Relaxed structures from a DFT study of a stack of amorphous HfO2 on monolayer WSe2

They can include metastable forms and reference structures, such as a clean host or a free molecule. Learned potentials proposed many of the starting structures, and made any amorphous part.

A periodic cell (H8Hf50O104Se32W16), relaxed in r2SCAN+rVV10:
210
Lattice="13.1978 0 0 0 11.4296 0 0 0 20.1295" pbc="T T T"
Se 8.669 0.662 1.548
Se 6.984 3.512 1.533
Se 10.332 3.511 1.549
Se 8.655 6.403 1.528
Se 2.024 0.652 1.624
Se 5.323 0.684 1.602
Se 11.963 0.666 1.592
Se 0.394 3.514 1.585
Se 3.657 3.487 1.605
Se 2.026 6.388 1.599
Se 5.293 6.381 1.556
Se 11.966 6.375 1.571
Se 0.395 9.24 1.594
Se 3.653 9.28 1.612
Se 7.013 9.267 1.56
Se 10.321 9.251 1.568
W 5.345 2.594 3.248
W 8.661 2.576 3.197
W 3.664 5.412 3.238
W 6.996 5.433 3.177
W 10.302 5.424 3.204
W 5.336 8.312 3.204
W 8.657 8.301 3.213
W 11.945 8.275 3.247
W 10.303 11.149 3.244
W 7.015 11.165 3.228
W 2.02 2.556 3.28
W 11.942 2.569 3.255
W 0.379 5.42 3.253
W 2.037 8.292 3.271
W 0.386 11.132 3.287
W 3.686 11.154 3.29
Se 5.345 6.388 4.827
Se 8.638 6.378 4.846
Se 5.383 0.698 4.929
Se 8.656 0.691 4.896
Se 11.929 0.671 4.936
Se 0.37 3.531 4.936
Se 3.674 3.522 4.918
Se 10.277 3.538 4.889
Se 7.035 3.551 4.852
Se 2.021 6.373 4.908
Se 11.92 6.37 4.914
Se 0.381 9.219 4.942
Se 3.711 9.228 4.93
Se 6.999 9.244 4.877
Se 10.29 9.237 4.908
Se 2.032 0.656 4.962
H 5.805 6.68 7.049
H 2.803 5.684 7.208
O 5.455 3.437 7.26
H 8.493 7.023 7.318
H 0.372 0.363 7.537
O 3.532 6.089 7.698
O 0.134 10.864 7.706
O 0.949 2.089 7.764
O 10.988 2.502 7.822
O 6.127 6.318 7.889
O 8.404 7.715 7.989
Hf 5.966 1.725 8.089
O 2.829 9.387 8.182
O 4.027 0.966 8.268
O 7.973 1.355 8.45
O 13.11 5.048 8.483
O 1.049 7.676 8.543
Hf 12.697 3.172 8.62
Hf 4.999 4.708 8.722
O 11.944 8.645 8.906
O 6.032 11.138 8.934
O 10.688 6.393 9.026
Hf 2.4 1.894 9.079
O 3.174 3.8 9.132
Hf 2.998 7.526 9.118
Hf 0.657 9.658 9.11
Hf 10.016 8.26 9.303
O 5.012 8.526 9.336
Hf 4.077 10.483 9.278
Hf 9.931 2.016 9.35
Hf 6.837 7.477 9.476
O 8.778 3.744 9.598
Hf 12.743 6.697 9.558
O 5.812 2.899 9.701
O 9.875 11.208 9.711
O 8.113 9.193 9.844
O 2.098 11.4 9.792
Hf 7.812 11.222 9.874
O 0.846 2.922 10.233
O 6.497 5.473 10.177
O 4.081 6.041 10.214
O 11.755 1.336 10.275
O 11.309 3.644 10.324
Hf 9.927 5.184 10.594
O 1.64 6.245 10.603
O 2.261 9.041 10.615
O 8.795 7.025 10.719
O 13.059 10.578 10.926
Hf 7.305 3.324 11.015
Hf 2.364 4.365 10.998
O 8.382 1.447 11.086
O 3.18 2.108 11.114
O 13.124 8.027 11.192
O 10.492 8.974 11.213
O 4.279 10.766 11.347
Hf 11.164 11.103 11.344
O 11.576 6.07 11.396
O 6.391 7.837 11.576
O 7.062 10.494 11.68
Hf 12.639 2.647 11.81
Hf 1.704 11.002 11.828
Hf 5.232 6.061 11.894
O 8.86 4.338 12.114
Hf 1.722 7.743 12.131
Hf 8.446 8.739 12.064
O 6.286 1.906 12.289
Hf 4.384 1.288 12.422
O 0.879 4.237 12.383
O 3.759 4.677 12.389
O 3.821 7.803 12.448
O 6.337 4.439 12.515
Hf 5.273 9.365 12.593
O 0.761 1.245 12.657
O 11.258 1.236 12.743
Hf 11.697 7.656 12.657
O 9.369 10.662 12.871
Hf 7.637 0.518 13.118
O 1.364 9.501 13.162
O 11.784 3.709 13.345
O 2.949 0.163 13.359
O 9.737 8.043 13.5
O 0.441 7.096 13.604
O 5.602 11.293 13.613
O 7.142 8.931 13.7
O 11.904 9.527 13.669
O 8.555 2.246 13.792
Hf 7.848 4.221 13.929
O 3.689 2.474 13.988
Hf 0.038 5.048 14.134
O 7.978 6.223 14.09
O 5.223 6.302 14.06
O 11.442 6.194 14.153
Hf 10.531 2.399 14.251
Hf 4.271 4.357 14.433
Hf 1.873 1.53 14.467
O 2.667 5.594 14.597
O 4.789 8.996 14.619
O 0.691 3.128 14.841
Hf 10.222 10.035 14.782
O 6.234 3.875 15.071
O 9.605 4.257 15.137
Hf 6.633 7.53 15.081
Hf 0.332 9.402 15.059
O 7.705 11.339 15.104
Hf 9.75 6.491 15.154
O 10.22 0.652 15.298
Hf 3.489 7.287 15.264
O 1.214 11.24 15.445
Hf 5.627 10.728 15.552
O 2.053 8.594 15.783
O 10.158 8.348 15.935
O 11.924 10.307 16.033
O 11.505 2.596 16.101
O 13.151 5.188 16.159
O 7.946 6.837 16.436
O 5.188 7.101 16.409
O 2.288 2.078 16.48
O 4.22 3.983 16.532
O 6.068 1.133 16.626
O 6.675 9.339 16.584
O 12.884 8.014 16.831
O 4.01 11.065 16.803
Hf 8.307 0.775 16.926
O 8.13 2.859 16.865
Hf 0.242 3.219 16.901
Hf 11.4 0.578 17.14
Hf 6.196 3.392 17.068
O 10.204 5.837 17.093
O 2.947 6.583 17.086
O 9.608 10.6 17.159
Hf 10.094 3.724 17.259
Hf 1.946 0.145 17.41
O 0.085 1.188 17.603
Hf 1.679 8.008 17.84
Hf 10.81 8.907 17.79
Hf 12.371 6.122 17.908
O 9.964 1.684 17.991
O 6.449 5.134 18.045
Hf 3.213 3.114 18.089
O 11.899 4.096 18.17
Hf 4.738 6.477 18.233
Hf 8.17 6.429 18.319
O 1.386 9.952 18.321
Hf 5.085 0.498 18.41
O 1.42 3.771 18.374
O 7.311 0.054 18.528
Hf 7.09 9.429 18.538
O 8.873 8.367 18.595
O 5.232 2.573 18.656
O 11.732 10.55 18.71
O 3.118 1.123 18.788
O 9.004 4.569 18.924
O 0.801 6.615 18.888
O 11.275 7.412 18.938
O 6.462 7.496 18.903
O 3.605 8.086 18.932
H 12.673 10.43 18.937
O 3.629 4.969 19.146
H 2.707 5.286 19.238
H 4.11 8.918 19.152
O 5.267 10.088 19.155
H 8.474 3.981 19.479

A periodic cell (H8Hf50O104Se32W16), relaxed in HSE06+D3(BJ):
210
Lattice="13.1978 0 0 0 11.4296 0 0 0 20.1295" pbc="T T T"
Se 6.989 3.53 1.545
Se 8.659 6.417 1.543
Se 2.031 0.669 1.627
Se 5.327 0.701 1.612
Se 8.673 0.679 1.555
Se 11.968 0.682 1.595
Se 0.401 3.53 1.59
Se 3.665 3.508 1.614
Se 10.336 3.527 1.558
Se 2.032 6.404 1.607
Se 5.3 6.396 1.571
Se 11.97 6.392 1.576
Se 0.403 9.256 1.601
Se 3.659 9.294 1.62
Se 7.017 9.28 1.573
Se 10.325 9.266 1.576
W 5.351 2.611 3.242
W 8.664 2.592 3.192
W 11.949 2.584 3.245
W 0.385 5.437 3.245
W 3.671 5.429 3.235
W 7.001 5.448 3.177
W 10.308 5.441 3.199
W 5.34 8.327 3.202
W 8.662 8.316 3.208
W 11.951 8.292 3.238
W 7.021 11.181 3.221
W 10.308 11.166 3.234
W 2.028 2.573 3.27
W 2.044 8.307 3.265
W 0.392 11.15 3.275
W 3.69 11.169 3.282
Se 7.039 3.565 4.838
Se 5.352 6.406 4.814
Se 8.646 6.393 4.83
Se 2.036 0.675 4.936
Se 5.387 0.713 4.903
Se 8.661 0.706 4.873
Se 11.935 0.686 4.91
Se 0.378 3.546 4.91
Se 3.68 3.537 4.896
Se 10.284 3.552 4.868
Se 2.026 6.387 4.889
Se 11.927 6.386 4.891
Se 0.386 9.237 4.918
Se 3.715 9.246 4.91
Se 7.004 9.262 4.857
Se 10.297 9.254 4.884
H 5.824 6.649 7.047
H 2.833 5.723 7.151
O 5.443 3.432 7.263
H 8.488 7.032 7.318
H 0.37 0.35 7.544
O 3.536 6.093 7.693
O 0.14 10.853 7.705
O 0.947 2.089 7.772
O 10.982 2.5 7.825
O 6.136 6.303 7.892
O 8.399 7.715 7.99
Hf 5.956 1.726 8.09
O 2.817 9.386 8.195
O 4.02 0.963 8.278
O 7.962 1.346 8.446
O 13.092 5.044 8.481
Hf 12.69 3.171 8.615
O 1.046 7.668 8.554
Hf 4.99 4.706 8.726
O 11.936 8.625 8.911
O 6.026 11.144 8.931
O 10.677 6.384 9.027
Hf 2.394 1.892 9.086
O 3.165 3.802 9.148
Hf 2.999 7.524 9.111
Hf 0.653 9.645 9.108
Hf 9.916 2.014 9.343
Hf 10.006 8.245 9.31
O 5.009 8.532 9.318
Hf 4.075 10.481 9.281
Hf 6.826 7.476 9.478
O 8.768 3.733 9.607
Hf 12.736 6.689 9.559
O 5.813 2.902 9.696
O 9.859 11.21 9.711
O 8.109 9.188 9.845
O 2.103 11.399 9.815
Hf 7.802 11.219 9.871
O 0.831 2.909 10.232
O 6.489 5.469 10.189
O 4.099 6.07 10.2
O 11.731 1.331 10.281
O 11.299 3.637 10.32
Hf 9.92 5.175 10.588
O 1.647 6.226 10.613
O 2.251 9.033 10.624
O 8.794 7.027 10.717
O 13.04 10.569 10.919
Hf 7.292 3.318 11.024
Hf 2.349 4.338 11.016
O 8.366 1.44 11.08
O 3.179 2.127 11.119
O 13.124 8.009 11.195
O 10.486 8.975 11.218
O 4.304 10.758 11.342
Hf 11.146 11.101 11.338
O 11.56 6.069 11.388
O 6.385 7.84 11.569
O 7.077 10.487 11.688
Hf 12.624 2.621 11.807
Hf 1.671 10.972 11.837
Hf 5.228 6.065 11.895
O 8.833 4.348 12.105
Hf 1.723 7.721 12.128
Hf 8.452 8.742 12.069
O 6.277 1.892 12.288
Hf 4.375 1.27 12.412
O 0.863 4.198 12.389
O 3.753 4.694 12.383
O 6.317 4.428 12.533
O 3.822 7.802 12.465
Hf 5.28 9.361 12.603
O 0.745 1.223 12.659
O 11.254 1.217 12.747
Hf 11.702 7.64 12.659
O 9.371 10.655 12.885
Hf 7.63 0.515 13.121
O 1.357 9.469 13.173
O 2.932 0.161 13.337
O 11.755 3.686 13.328
O 9.743 8.056 13.517
O 0.443 7.022 13.565
O 5.593 11.284 13.614
O 7.147 8.923 13.694
O 11.929 9.487 13.698
O 8.557 2.247 13.776
Hf 7.854 4.224 13.928
O 3.684 2.466 13.975
Hf 13.194 5.014 14.12
O 7.988 6.219 14.112
O 11.425 6.184 14.146
O 5.247 6.308 14.061
Hf 10.522 2.378 14.258
Hf 4.305 4.343 14.418
Hf 1.868 1.53 14.457
O 2.731 5.577 14.622
O 4.815 8.992 14.63
O 0.659 3.1 14.839
Hf 10.256 10.008 14.778
O 6.257 3.869 15.084
O 9.6 4.244 15.142
Hf 6.64 7.537 15.087
Hf 0.351 9.397 15.088
O 7.675 11.367 15.11
Hf 9.749 6.487 15.17
O 10.221 0.63 15.296
Hf 3.517 7.279 15.266
O 1.229 11.24 15.448
Hf 5.625 10.739 15.561
O 2.083 8.589 15.777
O 10.186 8.338 15.954
O 11.931 10.304 16.042
O 11.487 2.584 16.11
O 13.136 5.168 16.139
O 7.958 6.873 16.446
O 5.207 7.095 16.417
O 2.281 2.076 16.471
O 4.24 3.955 16.522
O 6.666 9.362 16.604
O 6.072 1.135 16.653
O 12.944 7.996 16.798
O 4.019 11.081 16.816
Hf 8.297 0.77 16.941
O 8.131 2.849 16.884
Hf 0.231 3.212 16.902
Hf 11.392 0.569 17.141
Hf 6.2 3.39 17.078
O 10.184 5.821 17.098
O 2.97 6.596 17.096
O 9.6 10.602 17.166
Hf 10.09 3.714 17.275
Hf 1.945 0.157 17.409
O 0.077 1.185 17.596
Hf 1.692 8.009 17.835
Hf 10.756 8.918 17.821
Hf 12.385 6.135 17.881
O 9.961 1.674 17.996
O 6.456 5.142 18.041
Hf 3.214 3.117 18.076
O 11.901 4.106 18.159
Hf 4.741 6.483 18.241
Hf 8.164 6.428 18.321
O 1.385 9.954 18.3
Hf 5.085 0.504 18.424
O 1.424 3.77 18.356
O 7.308 0.048 18.546
O 8.858 8.375 18.626
Hf 7.066 9.43 18.561
O 5.228 2.576 18.66
O 11.732 10.543 18.713
O 3.117 1.135 18.784
O 8.997 4.574 18.939
O 0.798 6.622 18.874
O 11.277 7.409 18.912
O 6.464 7.491 18.92
H 12.675 10.409 18.902
O 3.612 8.085 18.951
O 3.634 4.965 19.142
H 2.717 5.278 19.234
H 4.111 8.913 19.17
O 5.26 10.096 19.176
H 8.476 3.997 19.506
